Relaxed structures from a DFT study of gaseous Mo(cod)(CO)4; name: tetracarbonyl(1,5-cyclooctadiene)molybdenum

They can include metastable forms and fragments. An ion may have rearranged or come apart. Learned potentials proposed many of the starting structures.

The neutral form of Mo(cod)(CO)4 (12 C, 12 H, 1 Mo and 4 O atoms, singlet), relaxed in ωB97X-D3(BJ):
29
pbc="F F F"
Mo 0.938 0.734 -0.74
C 0.102 -1.49 1.569
C -0.014 -0.112 2.25
C -0.262 1.048 1.307
C -1.208 1.043 0.294
C -2.162 -0.121 0.055
C -1.665 -1.201 -0.927
C -0.161 -1.379 -0.974
C 0.648 -1.481 0.147
H 0.752 -2.131 2.184
H -0.879 -1.991 1.559
H 0.911 0.095 2.809
H -0.82 -0.138 3.007
H 0.086 2.023 1.664
H -1.529 2.017 -0.083
H -3.113 0.285 -0.323
H -2.403 -0.576 1.028
H -2.135 -2.171 -0.679
H -2.011 -0.955 -1.942
H 0.233 -1.773 -1.915
H 1.631 -1.938 0.003
C -0.258 1.052 -2.364
O -0.884 1.265 -3.298
C 2.349 0.221 -2.051
O 3.158 -0.088 -2.806
C 2.433 0.651 0.65
O 3.306 0.633 1.39
C 1.361 2.677 -0.873
O 1.595 3.801 -0.937

The cation of Mo(cod)(CO)4 (12 C, 12 H, 1 Mo and 4 O atoms, charge +1, doublet), relaxed in ωB97X-D3(BJ):
29
pbc="F F F"
Mo 0.939 0.731 -0.742
C 0.124 -1.482 1.564
C -0.018 -0.104 2.243
C -0.255 1.058 1.301
C -1.199 1.061 0.286
C -2.157 -0.099 0.04
C -1.661 -1.2 -0.92
C -0.157 -1.377 -0.976
C 0.66 -1.479 0.137
H 0.786 -2.109 2.178
H -0.846 -2.002 1.552
H 0.881 0.11 2.839
H -0.849 -0.131 2.969
H 0.098 2.033 1.657
H -1.512 2.042 -0.088
H -3.098 0.311 -0.353
H -2.41 -0.533 1.019
H -2.109 -2.169 -0.639
H -2.024 -0.997 -1.938
H 0.235 -1.772 -1.921
H 1.643 -1.939 -0.017
C -0.334 1.013 -2.341
O -1.01 1.197 -3.233
C 2.406 0.185 -2.145
O 3.186 -0.124 -2.902
C 2.397 0.593 0.712
O 3.225 0.528 1.485
C 1.406 2.777 -0.86
O 1.652 3.879 -0.908

The anion of Mo(cod)(CO)4 (12 C, 12 H, 1 Mo and 4 O atoms, charge -1, doublet), relaxed in ωB97X-D3(BJ):
29
pbc="F F F"
Mo -0.654 0.451 -1.052
C 1.922 0.827 0.747
C 1.98 -0.683 0.461
C 0.918 -1.177 -0.516
C -0.325 -1.677 -0.1
C -0.774 -1.734 1.347
C -0.562 -0.419 2.123
C -0.616 0.841 1.263
C 0.529 1.421 0.68
H 2.395 1.048 1.728
H 2.525 1.342 -0.016
H 1.905 -1.258 1.4
H 2.974 -0.926 0.049
H 1.292 -1.525 -1.484
H -0.822 -2.397 -0.76
H -0.264 -2.569 1.872
H -1.847 -1.983 1.355
H 0.402 -0.445 2.66
H -1.333 -0.344 2.907
H -1.438 1.525 1.496
H 0.512 2.507 0.528
C -0.95 -0.29 -2.866
O -1.11 -0.727 -3.93
C -2.472 -0.063 -0.518
O -3.556 -0.357 -0.22
C -1.342 2.225 -1.603
O -1.736 3.267 -1.93
C 1.157 1.3 -2.287
O 1.289 1.821 -3.332
